Relaxed structures: R-3 MgPSe3(0001) on P-3m1 ZrSe2(0001)

1 cell of MgPSe3(0001) on 3 of ZrSe2(0001), with [1-210] along [1-100]; the film is strained by +2.9% and +2.9% in the plane and −1.5% along its normal. The learned potential PET-MAD placed the film on the substrate, for up to three pairs of terminations. DFT then relaxed up to 6 Å on each side of the interface, with the rest of the substrate held and the rest of the film rigid, and the same atoms of each slab alone.

The interface (6 Mg, 6 P, 42 Se and 12 Zr atoms), relaxed in r2SCAN+rVV10:
66
Lattice="0 6.5747 0 -5.6939 -3.2873 0 0 0 56" pbc="T T F"
Se -5.692 1.095 7.327
Se -1.897 1.095 7.327
Se -3.795 4.383 7.327
Zr -3.801 -0.009 8.889
Zr -1.903 3.279 8.889
Zr -0.005 6.566 8.889
Se -1.899 -1.095 10.446
Se -3.797 2.193 10.446
Se -0.002 2.193 10.446
Se -3.796 -2.192 13.465
Se -1.898 1.096 13.465
Se 0 4.383 13.465
Zr -3.796 0 15.032
Zr 0 0 15.032
Zr -1.898 3.287 15.032
Se -1.898 -1.096 16.6
Se -3.796 2.192 16.6
Se 0 2.192 16.6
Se -3.796 -2.192 19.657
Se -1.898 1.096 19.657
Se 0 4.383 19.657
Zr -3.796 0 21.225
Zr 0 0 21.225
Zr -1.898 3.287 21.225
Se -1.898 -1.096 22.793
Se -3.796 2.192 22.793
Se 0 2.192 22.793
Se -3.795 -2.183 25.812
Se -5.692 1.106 25.812
Se -1.896 1.104 25.812
Zr -5.693 -3.279 27.375
Zr -3.795 0.009 27.378
Zr -1.897 3.296 27.378
Se -5.692 -1.084 28.941
Se -1.898 -1.087 28.942
Se -3.792 2.2 28.942
Se -3.836 -2.21 32.096
Se -1.836 1.092 32.097
Se -0.002 4.46 32.097
P -5.687 -3.269 32.674
Mg -3.789 0.019 33.771
Mg -1.891 3.307 33.797
P -5.687 -3.268 34.888
Se -5.671 -1.138 35.469
Se -1.846 -1.032 35.47
Se -3.85 2.228 35.469
Se -1.913 1.177 38.744
Se -3.722 4.392 38.744
Se -0.029 4.355 38.739
P -1.886 3.309 39.321
Mg -5.686 -3.268 40.4
Mg -3.787 0.019 40.449
P -1.886 3.308 41.531
Se -0.054 2.219 42.11
Se -3.744 2.263 42.107
Se -1.868 5.441 42.108
Se -3.809 -2.1 45.358
Se -5.63 1.106 45.354
Se -1.937 1.082 45.352
P -3.791 0.031 45.935
Mg -5.69 -3.261 47.047
Mg -1.892 3.315 47.019
P -3.788 0.027 48.143
Se -5.64 -1.032 48.718
Se -1.949 -1.049 48.72
Se -3.778 2.158 48.716

The strained slab of R-3 MgPSe3(0001) alone (6 Mg, 6 P and 18 Se atoms), relaxed in r2SCAN+rVV10:
30
Lattice="0 6.5747 0 -5.6939 -3.2873 0 0 0 30.24" pbc="T T F"
Se -3.84 -2.2 6.83
Se -1.838 1.098 6.83
Se -5.691 1.181 6.831
P -5.69 -3.261 7.407
Mg -3.788 0.028 8.506
Mg -1.892 3.316 8.524
P -5.687 -3.26 9.615
Se -5.673 -1.127 10.19
Se -1.846 -1.026 10.195
Se -3.848 2.239 10.194
Se -1.911 1.179 13.434
Se -3.72 4.394 13.435
Se -0.027 4.356 13.43
P -1.883 3.31 14.012
Mg -5.684 -3.267 15.091
Mg -3.785 0.02 15.139
P -1.884 3.31 16.222
Se -0.051 2.22 16.801
Se -3.742 2.264 16.798
Se -1.866 5.442 16.799
Se -3.807 -2.099 20.048
Se -5.628 1.107 20.045
Se -1.934 1.083 20.043
P -3.788 0.032 20.626
Mg -5.688 -3.26 21.738
Mg -1.89 3.317 21.71
P -3.786 0.028 22.834
Se -5.638 -1.031 23.409
Se -1.947 -1.048 23.41
Se -3.776 2.159 23.407
